Relaxed structures from a DFT study of C at the Σ11 (113)[1-10] symmetric tilt grain boundary in fcc Rh

They can include metastable forms and reference structures, such as a clean host or a free molecule. Learned potentials proposed many of the starting structures, and made any amorphous part.

A periodic cell (CRh168), relaxed in r2SCAN with the first 21 atoms held:
169
Lattice="9.4061 4.4566 0 0 8.9132 0 0 0 27.7499" pbc="T T T"
Rh 1.344 3.24 0
Rh 4.031 3.24 0
Rh 6.719 3.24 0
Rh 0 7.696 0
Rh 2.687 7.696 0
Rh 5.375 7.696 0
Rh 8.062 7.696 0
Rh 0 1.211 1.266
Rh 1.344 5.667 1.266
Rh 4.031 5.668 1.266
Rh 6.719 5.668 1.266
Rh 2.687 10.124 1.266
Rh 5.375 10.124 1.266
Rh 8.062 10.124 1.266
Rh 0 1.211 26.484
Rh 1.344 5.667 26.484
Rh 4.031 5.668 26.484
Rh 6.719 5.668 26.484
Rh 2.687 10.124 26.484
Rh 5.375 10.124 26.484
Rh 8.062 10.124 26.484
Rh 2.686 3.65 2.321
Rh 5.373 3.65 2.32
Rh 1.342 8.107 2.321
Rh 4.029 8.107 2.32
Rh 6.718 8.106 2.32
Rh 9.405 8.107 2.321
Rh 8.061 12.563 2.32
Rh 1.343 1.631 3.501
Rh 0 6.087 3.5
Rh 2.686 6.088 3.501
Rh 5.373 6.087 3.499
Rh 8.062 6.087 3.5
Rh 4.03 10.543 3.499
Rh 6.719 10.543 3.499
Rh 1.343 4.055 4.637
Rh 4.029 4.054 4.634
Rh 6.718 4.055 4.633
Rh 2.687 8.511 4.635
Rh 5.374 8.511 4.633
Rh 8.062 8.511 4.634
Rh 9.405 12.968 4.636
Rh 2.686 2.031 5.779
Rh 1.342 6.488 5.78
Rh 4.029 6.488 5.778
Rh 6.715 6.488 5.775
Rh 9.403 6.487 5.778
Rh 5.374 10.944 5.775
Rh 8.06 10.945 5.778
Rh -0.001 4.465 6.923
Rh 2.686 4.465 6.923
Rh 5.373 4.464 6.919
Rh 8.061 4.465 6.921
Rh 1.342 8.919 6.922
Rh 4.03 8.921 6.921
Rh 6.718 8.921 6.919
Rh 1.343 2.439 8.063
Rh 4.035 2.44 8.062
Rh 2.688 6.896 8.066
Rh 5.375 6.899 8.063
Rh 8.058 6.896 8.061
Rh 6.717 11.355 8.062
Rh 9.405 11.352 8.066
Rh 1.343 4.872 9.214
Rh 4.036 4.872 9.207
Rh 6.713 4.872 9.205
Rh 9.403 4.87 9.207
Rh 2.689 9.327 9.207
Rh 5.378 9.328 9.206
Rh 8.055 9.329 9.206
Rh 2.706 2.833 10.324
Rh 1.342 7.297 10.342
Rh 4.038 7.298 10.341
Rh 9.384 7.29 10.323
Rh 8.052 11.755 10.34
Rh 5.378 2.839 10.353
Rh 6.711 7.295 10.353
Rh 1.343 0.804 11.504
Rh 2.717 5.302 11.517
Rh 5.376 5.277 11.532
Rh 8.048 5.272 11.505
Rh 4.044 9.729 11.506
Rh 6.716 9.733 11.532
Rh 9.374 9.76 11.516
Rh 1.341 3.346 12.462
Rh 4.038 3.257 12.601
Rh 6.72 3.26 12.603
Rh 2.688 7.676 12.583
Rh 5.37 7.717 12.603
Rh 8.051 7.713 12.601
Rh 9.4 12.132 12.583
C 1.341 2.115 13.878
Rh 9.241 5.471 13.873
Rh 1.34 5.728 13.874
Rh 4.02 5.671 13.873
Rh 6.656 5.702 13.874
Rh 2.847 9.928 13.874
Rh 8.066 10.126 13.873
Rh 5.432 10.159 13.874
Rh 4.037 3.258 15.149
Rh 6.719 3.261 15.147
Rh 5.369 7.717 15.147
Rh 8.05 7.714 15.149
Rh 2.688 7.676 15.167
Rh 9.399 12.134 15.166
Rh 1.341 3.35 15.289
Rh 1.343 0.806 16.243
Rh 2.718 5.305 16.233
Rh 5.376 5.279 16.217
Rh 8.048 5.274 16.243
Rh 4.044 9.73 16.242
Rh 6.716 9.735 16.217
Rh 9.374 9.763 16.233
Rh 2.707 2.834 17.425
Rh 5.379 2.839 17.396
Rh 1.342 7.299 17.407
Rh 4.039 7.3 17.409
Rh 6.712 7.296 17.396
Rh 9.384 7.291 17.426
Rh 8.052 11.757 17.409
Rh 1.343 4.871 18.536
Rh 4.036 4.872 18.543
Rh 6.713 4.871 18.545
Rh 9.403 4.87 18.543
Rh 2.689 9.326 18.543
Rh 5.378 9.328 18.544
Rh 8.055 9.329 18.543
Rh 1.343 2.44 19.686
Rh 4.034 2.441 19.688
Rh 2.688 6.897 19.683
Rh 5.375 6.9 19.687
Rh 8.058 6.898 19.688
Rh 6.717 11.357 19.687
Rh 9.405 11.353 19.683
Rh 2.685 4.465 20.827
Rh 5.373 4.465 20.831
Rh 8.061 4.465 20.828
Rh 1.342 8.92 20.827
Rh 4.03 8.922 20.828
Rh 6.718 8.922 20.831
Rh 9.405 8.922 20.827
Rh 2.686 2.031 21.971
Rh 1.342 6.488 21.97
Rh 4.029 6.488 21.972
Rh 6.715 6.488 21.975
Rh 9.403 6.487 21.971
Rh 5.373 10.944 21.974
Rh 8.06 10.944 21.972
Rh 1.342 4.057 23.113
Rh 4.029 4.056 23.115
Rh 6.718 4.056 23.116
Rh 2.686 8.513 23.114
Rh 5.373 8.513 23.116
Rh 8.062 8.513 23.115
Rh 9.405 12.97 23.114
Rh 1.342 1.631 24.249
Rh 2.686 6.087 24.25
Rh -0.001 6.088 24.25
Rh 5.373 6.087 24.252
Rh 8.062 6.087 24.251
Rh 4.03 10.544 24.251
Rh 6.718 10.544 24.251
Rh 2.685 3.649 25.43
Rh 5.372 3.649 25.431
Rh 1.342 8.106 25.429
Rh 4.029 8.106 25.43
Rh 6.717 8.105 25.43
Rh 9.404 8.106 25.43
Rh 8.06 12.562 25.43

A periodic cell (CRh167), relaxed in r2SCAN with the first 21 atoms held:
168
Lattice="9.4061 4.4566 0 0 8.9132 0 0 0 27.7499" pbc="T T T"
Rh 1.344 3.24 0
Rh 4.031 3.24 0
Rh 6.719 3.24 0
Rh 0 7.696 0
Rh 2.687 7.696 0
Rh 5.375 7.696 0
Rh 8.062 7.696 0
Rh 0 1.211 1.266
Rh 1.344 5.667 1.266
Rh 4.031 5.668 1.266
Rh 6.719 5.668 1.266
Rh 2.687 10.124 1.266
Rh 5.375 10.124 1.266
Rh 8.062 10.124 1.266
Rh 0 1.211 26.484
Rh 1.344 5.667 26.484
Rh 4.031 5.668 26.484
Rh 6.719 5.668 26.484
Rh 2.687 10.124 26.484
Rh 5.375 10.124 26.484
Rh 8.062 10.124 26.484
Rh 2.686 3.651 2.326
Rh 5.374 3.65 2.327
Rh 1.343 8.105 2.325
Rh 4.031 8.106 2.327
Rh 6.718 8.107 2.328
Rh 9.404 8.107 2.326
Rh 8.06 12.563 2.327
Rh 1.344 1.629 3.506
Rh 0 6.085 3.508
Rh 2.689 6.085 3.509
Rh 5.376 6.086 3.509
Rh 8.062 6.086 3.508
Rh 4.032 10.543 3.508
Rh 6.717 10.543 3.51
Rh 1.344 4.053 4.647
Rh 4.031 4.054 4.644
Rh 6.719 4.053 4.647
Rh 0 8.508 4.644
Rh 2.687 8.509 4.643
Rh 5.374 8.511 4.646
Rh 8.062 8.511 4.647
Rh 0.001 2.027 5.788
Rh 2.686 2.029 5.789
Rh 1.343 6.485 5.794
Rh 4.032 6.484 5.793
Rh 6.724 6.486 5.801
Rh 5.368 10.944 5.802
Rh 8.059 10.941 5.793
Rh 0.001 4.461 6.939
Rh 2.687 4.462 6.942
Rh 5.377 4.459 6.939
Rh 8.065 4.46 6.934
Rh 1.345 8.919 6.938
Rh 4.028 8.919 6.936
Rh 6.716 8.917 6.938
Rh 1.35 2.439 8.083
Rh 4.03 2.439 8.088
Rh 0.001 6.892 8.082
Rh 2.689 6.895 8.085
Rh 5.371 6.889 8.075
Rh 8.065 6.892 8.083
Rh 6.719 11.348 8.086
Rh 0.008 0.415 9.224
Rh 1.35 4.875 9.246
Rh 4.034 4.866 9.232
Rh 6.723 4.859 9.233
Rh 2.685 9.334 9.231
Rh 5.369 9.314 9.233
Rh 8.065 9.322 9.234
Rh 0.031 2.832 10.357
Rh 2.659 2.846 10.395
Rh 5.363 2.839 10.371
Rh 1.346 7.297 10.377
Rh 4.032 7.295 10.37
Rh 6.73 7.299 10.356
Rh 8.066 11.746 10.367
Rh 0.024 5.265 11.511
Rh 2.692 5.256 11.54
Rh 5.373 5.281 11.547
Rh 8.076 5.277 11.525
Rh 4.015 9.749 11.547
Rh 6.703 9.734 11.526
Rh 1.347 0.852 11.561
Rh 3.995 3.256 12.602
Rh 6.713 3.261 12.601
Rh 2.69 7.721 12.609
Rh 5.386 7.718 12.604
Rh 8.141 7.666 12.593
Rh 9.401 12.189 12.603
C 0.006 4.152 13.789
Rh 1.351 5.668 13.831
Rh 9.405 5.626 13.861
Rh 4.018 5.667 13.859
Rh 6.712 5.675 13.867
Rh 2.682 10.14 13.851
Rh 5.373 10.131 13.869
Rh 8.041 10.136 13.879
Rh 1.331 3.235 14.968
Rh 4.012 3.251 15.123
Rh 6.713 3.259 15.143
Rh 2.682 7.708 15.139
Rh 5.369 7.71 15.14
Rh 9.396 12.184 15.144
Rh 8.037 7.686 15.159
Rh 1.345 0.836 16.172
Rh 0.005 5.289 16.244
Rh 2.688 5.273 16.201
Rh 5.366 5.275 16.195
Rh 8.058 5.269 16.213
Rh 4.022 9.735 16.198
Rh 6.692 9.736 16.221
Rh 0.01 2.829 17.394
Rh 2.676 2.841 17.373
Rh 5.362 2.838 17.373
Rh 1.342 7.292 17.376
Rh 4.024 7.292 17.377
Rh 6.709 7.294 17.392
Rh 8.056 11.748 17.382
Rh 0.001 0.407 18.519
Rh 1.343 4.867 18.517
Rh 4.026 4.866 18.517
Rh 6.711 4.864 18.52
Rh 2.681 9.325 18.513
Rh 5.364 9.322 18.523
Rh 8.058 9.322 18.519
Rh 1.344 2.437 19.661
Rh 4.027 2.438 19.664
Rh 2.685 6.896 19.666
Rh 5.368 6.892 19.673
Rh 8.064 6.893 19.657
Rh 6.714 11.35 19.666
Rh 9.403 11.35 19.666
Rh 2.684 4.462 20.812
Rh 5.371 4.462 20.81
Rh 8.06 4.461 20.811
Rh 1.341 8.918 20.811
Rh 4.026 8.918 20.812
Rh 6.715 8.918 20.809
Rh 9.404 8.918 20.812
Rh 2.683 2.028 21.958
Rh 1.34 6.485 21.958
Rh 4.027 6.484 21.959
Rh 6.718 6.486 21.954
Rh 9.403 6.484 21.958
Rh 5.368 10.942 21.952
Rh 8.058 10.941 21.957
Rh 1.341 4.054 23.103
Rh 4.029 4.054 23.105
Rh 6.716 4.055 23.101
Rh 2.684 8.511 23.105
Rh 5.371 8.511 23.103
Rh 8.059 8.511 23.102
Rh 9.403 12.968 23.103
Rh 1.342 1.63 24.243
Rh 2.685 6.085 24.243
Rh 5.372 6.086 24.244
Rh 8.06 6.087 24.241
Rh 4.03 10.543 24.243
Rh 6.716 10.543 24.241
Rh 9.403 10.543 24.242
Rh 2.685 3.649 25.424
Rh 5.373 3.649 25.424
Rh 1.341 8.106 25.424
Rh 4.029 8.105 25.424
Rh 6.716 8.106 25.423
Rh 9.403 8.106 25.424
Rh 8.059 12.562 25.423

A slab (CRh168), relaxed in r2SCAN with the first 21 atoms held:
169
Lattice="9.4061 4.4566 0 0 8.9132 0 0 0 39.15" pbc="T T F"
Rh 1.341 5.662 18.885
Rh 4.028 5.662 18.885
Rh 6.716 5.662 18.885
Rh 9.403 5.662 18.885
Rh 2.685 10.119 18.885
Rh 5.372 10.119 18.885
Rh 8.059 10.119 18.885
Rh 1.341 3.236 20.149
Rh 4.028 3.236 20.149
Rh 6.716 3.236 20.149
Rh 2.685 7.693 20.149
Rh 5.372 7.693 20.149
Rh 8.059 7.693 20.149
Rh 9.403 12.149 20.149
Rh 1.341 5.663 21.413
Rh 4.028 5.664 21.413
Rh 6.716 5.664 21.413
Rh 9.403 5.664 21.413
Rh 2.685 10.12 21.413
Rh 5.372 10.12 21.413
Rh 8.059 10.12 21.413
Rh 1.265 5.753 6.357
Rh 4.103 5.754 6.357
Rh 2.684 10.075 6.435
Rh 6.718 5.702 6.469
Rh 9.373 5.661 6.451
Rh 5.4 10.118 6.451
Rh 8.055 10.159 6.469
C 2.684 4.443 6.731
Rh 1.294 3.2 7.397
Rh 4.074 3.2 7.399
Rh 6.718 3.26 7.445
Rh 2.684 7.74 7.44
Rh 8.057 7.717 7.445
Rh 5.375 7.723 7.475
Rh 9.401 12.18 7.474
Rh 1.342 0.802 8.64
Rh 5.392 5.259 8.642
Rh 4.026 9.714 8.641
Rh 9.381 9.715 8.642
Rh 2.684 5.27 8.655
Rh 8.061 5.259 8.652
Rh 6.712 9.716 8.652
Rh 0.001 2.839 9.78
Rh 2.684 2.815 9.806
Rh 5.366 2.839 9.78
Rh 1.341 7.288 9.768
Rh 4.026 7.288 9.769
Rh 6.716 7.29 9.78
Rh 8.058 11.747 9.78
Rh 1.336 4.859 10.902
Rh 4.031 4.86 10.902
Rh 6.717 4.862 10.913
Rh 9.402 4.862 10.914
Rh 2.684 9.313 10.916
Rh 5.372 9.319 10.914
Rh 8.058 9.319 10.913
Rh 1.336 2.434 12.058
Rh 4.03 2.434 12.058
Rh 2.683 6.887 12.053
Rh 5.369 6.89 12.055
Rh 8.054 6.89 12.059
Rh 6.718 11.347 12.059
Rh 9.404 11.347 12.055
Rh 2.683 4.458 13.219
Rh 5.368 4.46 13.214
Rh 8.058 4.458 13.216
Rh 1.34 8.914 13.217
Rh 4.027 8.914 13.217
Rh 6.714 8.915 13.216
Rh 9.404 8.917 13.214
Rh 2.683 2.024 14.353
Rh 1.34 6.482 14.351
Rh 4.026 6.482 14.351
Rh 6.714 6.482 14.35
Rh 9.403 6.482 14.351
Rh 5.369 10.939 14.35
Rh 8.058 10.939 14.35
Rh 1.34 4.048 15.505
Rh 4.027 4.048 15.504
Rh 6.714 4.049 15.504
Rh 2.683 8.504 15.506
Rh 5.371 8.505 15.504
Rh 8.059 8.505 15.504
Rh 9.402 12.961 15.504
Rh 1.339 1.623 16.642
Rh 2.684 6.08 16.642
Rh 5.372 6.081 16.641
Rh 8.058 6.08 16.641
Rh 4.028 10.536 16.642
Rh 6.715 10.537 16.641
Rh 9.401 10.537 16.641
Rh 2.683 3.644 17.822
Rh 5.371 3.644 17.821
Rh 1.339 8.1 17.822
Rh 4.028 8.1 17.822
Rh 6.715 8.1 17.821
Rh 9.402 8.101 17.821
Rh 8.058 12.557 17.821
Rh 2.683 3.645 22.473
Rh 5.371 3.645 22.473
Rh 1.34 8.102 22.473
Rh 4.027 8.102 22.473
Rh 6.714 8.102 22.473
Rh 9.402 8.102 22.473
Rh 8.058 12.559 22.473
Rh 1.34 1.626 23.655
Rh 2.683 6.082 23.655
Rh 5.371 6.082 23.655
Rh 8.058 6.082 23.655
Rh 4.027 10.539 23.655
Rh 6.715 10.539 23.655
Rh 9.402 10.539 23.655
Rh 1.34 4.052 24.797
Rh 4.027 4.052 24.797
Rh 6.715 4.052 24.797
Rh 2.683 8.509 24.797
Rh 5.371 8.509 24.797
Rh 8.059 8.508 24.797
Rh 9.402 12.965 24.797
Rh 2.683 2.028 25.935
Rh 1.339 6.484 25.935
Rh 4.027 6.484 25.935
Rh 6.714 6.484 25.935
Rh 9.402 6.484 25.935
Rh 5.37 10.941 25.935
Rh 8.058 10.941 25.935
Rh 2.683 4.46 27.096
Rh 5.371 4.46 27.096
Rh 8.058 4.46 27.096
Rh 1.34 8.916 27.096
Rh 4.027 8.916 27.096
Rh 6.714 8.916 27.096
Rh 9.402 8.916 27.096
Rh 1.341 2.435 28.241
Rh 4.028 2.435 28.241
Rh 2.684 6.892 28.241
Rh 5.372 6.892 28.241
Rh 8.059 6.892 28.24
Rh 6.715 11.348 28.241
Rh 9.403 11.348 28.241
Rh 1.34 4.863 29.371
Rh 4.028 4.863 29.371
Rh 6.715 4.863 29.371
Rh 9.403 4.863 29.371
Rh 2.684 9.32 29.371
Rh 5.371 9.32 29.371
Rh 8.059 9.32 29.371
Rh 2.684 2.818 30.505
Rh 5.371 2.818 30.505
Rh 1.34 7.275 30.505
Rh 4.028 7.275 30.505
Rh 6.715 7.275 30.505
Rh 9.402 7.275 30.505
Rh 8.059 11.732 30.505
Rh 1.341 0.825 31.709
Rh 2.685 5.282 31.709
Rh 5.372 5.282 31.709
Rh 8.06 5.282 31.709
Rh 4.029 9.739 31.709
Rh 6.716 9.739 31.709
Rh 9.403 9.739 31.709
Rh 1.339 3.272 32.672
Rh 4.027 3.272 32.672
Rh 6.714 3.272 32.672
Rh 2.683 7.728 32.672
Rh 5.371 7.728 32.672
Rh 8.058 7.728 32.672
Rh 9.402 12.185 32.672

A slab (CRh168), relaxed in r2SCAN with the first 21 atoms held:
169
Lattice="9.4061 4.4566 0 0 8.9132 0 0 0 39.15" pbc="T T F"
Rh 1.341 5.662 18.885
Rh 4.028 5.662 18.885
Rh 6.716 5.662 18.885
Rh 9.403 5.662 18.885
Rh 2.685 10.119 18.885
Rh 5.372 10.119 18.885
Rh 8.059 10.119 18.885
Rh 1.341 3.236 20.149
Rh 4.028 3.236 20.149
Rh 6.716 3.236 20.149
Rh 2.685 7.693 20.149
Rh 5.372 7.693 20.149
Rh 8.059 7.693 20.149
Rh 9.403 12.149 20.149
Rh 1.341 5.663 21.413
Rh 4.028 5.664 21.413
Rh 6.716 5.664 21.413
Rh 9.403 5.664 21.413
Rh 2.685 10.12 21.413
Rh 5.372 10.12 21.413
Rh 8.059 10.12 21.413
Rh 1.339 5.693 6.477
Rh 4.026 5.693 6.478
Rh 6.714 5.693 6.478
Rh 9.401 5.693 6.478
Rh 2.682 10.15 6.477
Rh 5.37 10.15 6.478
Rh 8.057 10.15 6.478
Rh 1.34 3.248 7.441
Rh 4.028 3.248 7.441
Rh 6.715 3.248 7.441
Rh 2.684 7.705 7.441
Rh 5.371 7.705 7.441
Rh 8.059 7.705 7.441
Rh 9.402 12.162 7.441
Rh 1.34 0.784 8.647
Rh 2.683 5.24 8.647
Rh 5.371 5.24 8.647
Rh 8.058 5.24 8.647
Rh 4.027 9.697 8.647
Rh 6.714 9.697 8.647
Rh 9.402 9.697 8.647
Rh 2.683 2.829 9.776
Rh 5.37 2.829 9.776
Rh 1.339 7.285 9.776
Rh 4.027 7.285 9.776
Rh 6.714 7.285 9.776
Rh 9.402 7.285 9.776
Rh 8.058 11.742 9.776
Rh 1.34 4.858 10.912
Rh 4.028 4.858 10.912
Rh 6.715 4.858 10.912
Rh 9.402 4.858 10.912
Rh 2.684 9.314 10.912
Rh 5.371 9.315 10.912
Rh 8.059 9.315 10.912
Rh 1.339 2.427 12.052
Rh 4.026 2.427 12.052
Rh 2.683 6.884 12.052
Rh 5.37 6.883 12.052
Rh 8.058 6.884 12.052
Rh 6.714 11.34 12.052
Rh 9.401 11.34 12.052
Rh 2.683 4.453 13.217
Rh 5.37 4.453 13.217
Rh 8.058 4.453 13.217
Rh 1.339 8.909 13.217
Rh 4.026 8.909 13.217
Rh 6.714 8.909 13.217
Rh 9.401 8.909 13.217
Rh 2.683 2.021 14.351
Rh 1.339 6.478 14.351
Rh 4.026 6.478 14.351
Rh 6.714 6.478 14.351
Rh 9.402 6.478 14.351
Rh 5.37 10.935 14.351
Rh 8.057 10.935 14.351
Rh 1.339 4.045 15.504
Rh 4.027 4.045 15.504
Rh 6.714 4.045 15.504
Rh 2.683 8.501 15.505
Rh 5.371 8.501 15.504
Rh 8.058 8.501 15.504
Rh 9.402 12.958 15.504
Rh 1.34 1.621 16.642
Rh 2.683 6.077 16.642
Rh 5.371 6.077 16.642
Rh 8.058 6.077 16.642
Rh 4.027 10.534 16.642
Rh 6.715 10.534 16.642
Rh 9.402 10.534 16.642
Rh 2.683 3.643 17.821
Rh 5.371 3.642 17.822
Rh 1.34 8.099 17.821
Rh 4.027 8.099 17.821
Rh 6.715 8.099 17.821
Rh 9.402 8.099 17.822
Rh 8.059 12.556 17.821
Rh 2.683 3.646 22.472
Rh 5.37 3.646 22.474
Rh 1.339 8.102 22.471
Rh 4.028 8.102 22.472
Rh 6.716 8.102 22.475
Rh 9.402 8.103 22.474
Rh 8.057 12.559 22.475
Rh 1.341 1.627 23.657
Rh 2.684 6.082 23.655
Rh 5.373 6.084 23.658
Rh 8.059 6.082 23.654
Rh 4.027 10.54 23.657
Rh 6.715 10.539 23.655
Rh 9.401 10.54 23.657
Rh 1.341 4.052 24.798
Rh 4.026 4.052 24.798
Rh 6.713 4.052 24.796
Rh 2.684 8.508 24.794
Rh 5.371 8.509 24.794
Rh 8.061 8.509 24.796
Rh 9.403 12.965 24.795
Rh 0.001 2.028 25.94
Rh 2.683 2.028 25.941
Rh 1.341 6.484 25.935
Rh 4.026 6.484 25.935
Rh 6.716 6.485 25.937
Rh 5.366 10.941 25.94
Rh 8.057 10.942 25.938
Rh 2.683 4.461 27.099
Rh 5.374 4.461 27.092
Rh 8.06 4.46 27.094
Rh 1.341 8.916 27.092
Rh 4.027 8.915 27.092
Rh 6.713 8.917 27.094
Rh 9.399 8.918 27.092
Rh 1.34 2.439 28.246
Rh 4.029 2.439 28.246
Rh 0 6.89 28.239
Rh 2.684 6.885 28.243
Rh 5.368 6.89 28.238
Rh 8.053 6.888 28.232
Rh 6.722 11.344 28.232
Rh 1.341 4.859 29.386
Rh 4.029 4.859 29.385
Rh 6.72 4.859 29.367
Rh 9.402 4.864 29.363
Rh 2.685 9.316 29.355
Rh 5.373 9.32 29.363
Rh 8.054 9.315 29.366
Rh 0.009 2.835 30.517
Rh 2.685 2.811 30.517
Rh 5.359 2.835 30.517
Rh 1.337 7.273 30.515
Rh 4.032 7.274 30.515
Rh 6.718 7.281 30.503
Rh 8.057 11.738 30.503
Rh 1.345 0.803 31.663
Rh 2.686 5.319 31.727
Rh 5.423 5.287 31.68
Rh 8.08 5.298 31.704
Rh 4.025 9.715 31.663
Rh 9.353 9.744 31.68
Rh 6.697 9.755 31.704
Rh 6.764 3.289 32.689
Rh 0.002 7.731 32.681
Rh 5.367 7.731 32.681
Rh 8.012 7.745 32.688
Rh 2.684 7.768 32.701
Rh 1.233 3.132 32.808
Rh 4.137 3.131 32.807
C 2.685 4.198 33.26

A slab (CRh167), relaxed in r2SCAN with the first 21 atoms held:
168
Lattice="9.4061 4.4566 0 0 8.9132 0 0 0 39.15" pbc="T T F"
Rh 1.341 5.662 18.885
Rh 4.028 5.662 18.885
Rh 6.716 5.662 18.885
Rh 9.403 5.662 18.885
Rh 2.685 10.119 18.885
Rh 5.372 10.119 18.885
Rh 8.059 10.119 18.885
Rh 1.341 3.236 20.149
Rh 4.028 3.236 20.149
Rh 6.716 3.236 20.149
Rh 2.685 7.693 20.149
Rh 5.372 7.693 20.149
Rh 8.059 7.693 20.149
Rh 9.403 12.149 20.149
Rh 1.341 5.663 21.413
Rh 4.028 5.664 21.413
Rh 6.716 5.664 21.413
Rh 9.403 5.664 21.413
Rh 2.685 10.12 21.413
Rh 5.372 10.12 21.413
Rh 8.059 10.12 21.413
Rh 1.34 5.707 6.478
Rh 4.028 5.707 6.478
Rh 6.715 5.707 6.478
Rh 9.402 5.707 6.478
Rh 2.684 10.164 6.478
Rh 5.371 10.164 6.478
Rh 8.059 10.164 6.478
Rh 1.342 3.262 7.441
Rh 4.029 3.262 7.441
Rh 6.717 3.262 7.441
Rh 2.685 7.719 7.441
Rh 5.373 7.719 7.441
Rh 8.06 7.719 7.441
Rh 9.404 12.175 7.441
Rh 1.341 0.797 8.648
Rh 2.685 5.254 8.648
Rh 5.372 5.254 8.647
Rh 8.06 5.254 8.647
Rh 4.028 9.711 8.647
Rh 6.716 9.711 8.647
Rh 9.403 9.711 8.647
Rh 2.684 2.842 9.777
Rh 5.372 2.842 9.777
Rh 1.341 7.298 9.777
Rh 4.028 7.298 9.777
Rh 6.716 7.298 9.777
Rh 9.403 7.298 9.777
Rh 8.059 11.755 9.777
Rh 1.341 4.87 10.913
Rh 4.029 4.87 10.913
Rh 6.716 4.87 10.913
Rh 9.404 4.87 10.913
Rh 2.685 9.327 10.913
Rh 5.373 9.327 10.913
Rh 8.06 9.327 10.913
Rh 1.34 2.438 12.053
Rh 4.027 2.438 12.053
Rh 2.684 6.895 12.053
Rh 5.371 6.895 12.053
Rh 8.059 6.895 12.053
Rh 6.715 11.351 12.053
Rh 9.403 11.351 12.053
Rh 2.684 4.462 13.217
Rh 5.371 4.462 13.217
Rh 8.059 4.462 13.217
Rh 1.34 8.919 13.217
Rh 4.027 8.919 13.217
Rh 6.715 8.919 13.217
Rh 9.402 8.919 13.217
Rh 2.683 2.03 14.352
Rh 1.34 6.486 14.352
Rh 4.027 6.486 14.352
Rh 6.715 6.486 14.352
Rh 9.402 6.486 14.352
Rh 5.371 10.943 14.351
Rh 8.058 10.943 14.352
Rh 1.34 4.051 15.504
Rh 4.028 4.051 15.504
Rh 6.715 4.051 15.504
Rh 2.684 8.508 15.505
Rh 5.372 8.507 15.504
Rh 8.059 8.507 15.504
Rh 9.403 12.964 15.505
Rh 1.34 1.625 16.642
Rh 2.684 6.082 16.642
Rh 5.371 6.082 16.643
Rh 8.059 6.082 16.642
Rh 4.028 10.539 16.642
Rh 6.715 10.538 16.642
Rh 9.403 10.539 16.642
Rh 2.684 3.645 17.821
Rh 5.371 3.644 17.822
Rh 1.34 8.101 17.822
Rh 4.027 8.101 17.821
Rh 6.715 8.101 17.821
Rh 9.403 8.102 17.822
Rh 8.059 12.558 17.821
Rh 2.683 3.647 22.472
Rh 5.369 3.648 22.476
Rh 1.339 8.102 22.471
Rh 4.028 8.102 22.473
Rh 6.716 8.105 22.476
Rh 9.402 8.103 22.472
Rh 8.057 12.559 22.473
Rh 1.34 1.627 23.655
Rh 2.683 6.084 23.655
Rh 5.375 6.086 23.659
Rh 8.06 6.085 23.655
Rh 4.024 10.541 23.656
Rh 6.71 10.542 23.659
Rh 9.401 10.54 23.654
Rh 1.339 4.054 24.797
Rh 4.025 4.057 24.8
Rh 6.713 4.057 24.796
Rh 2.683 8.51 24.794
Rh 5.371 8.513 24.796
Rh 8.059 8.514 24.799
Rh 9.402 12.967 24.794
Rh 2.681 2.032 25.937
Rh 1.338 6.488 25.935
Rh 4.026 6.489 25.93
Rh 6.716 6.49 25.939
Rh 9.402 6.489 25.937
Rh 5.367 10.948 25.939
Rh 8.056 10.945 25.93
Rh 2.688 4.461 27.099
Rh 5.376 4.468 27.095
Rh 8.061 4.462 27.091
Rh 1.338 8.916 27.095
Rh 4.022 8.918 27.091
Rh 6.706 8.924 27.095
Rh 9.394 8.917 27.099
Rh 1.339 2.428 28.219
Rh 4.03 2.442 28.229
Rh 2.686 6.894 28.241
Rh 5.368 6.898 28.248
Rh 8.053 6.899 28.229
Rh 6.714 11.354 28.249
Rh 9.397 11.351 28.242
Rh 1.339 4.903 29.359
Rh 4.053 4.872 29.365
Rh 6.724 4.865 29.365
Rh 9.402 4.883 29.366
Rh 2.681 9.339 29.366
Rh 5.358 9.321 29.366
Rh 8.03 9.328 29.364
Rh 5.352 2.832 30.508
Rh 1.337 7.306 30.526
Rh 4.015 7.292 30.498
Rh 6.73 7.289 30.509
Rh 8.066 11.748 30.498
Rh 2.691 2.807 30.574
Rh 9.391 7.264 30.575
C 1.338 4.122 31.261
Rh 1.339 0.769 31.664
Rh 5.407 5.287 31.692
Rh 8.074 5.305 31.727
Rh 6.678 9.743 31.693
Rh 4.011 9.762 31.727
Rh 2.771 5.318 31.819
Rh 9.313 9.775 31.819
Rh 4.168 3.251 32.726
Rh 6.744 3.275 32.679
Rh 2.702 7.748 32.702
Rh 5.337 7.732 32.678
Rh 7.912 7.705 32.727
Rh 9.379 12.205 32.703
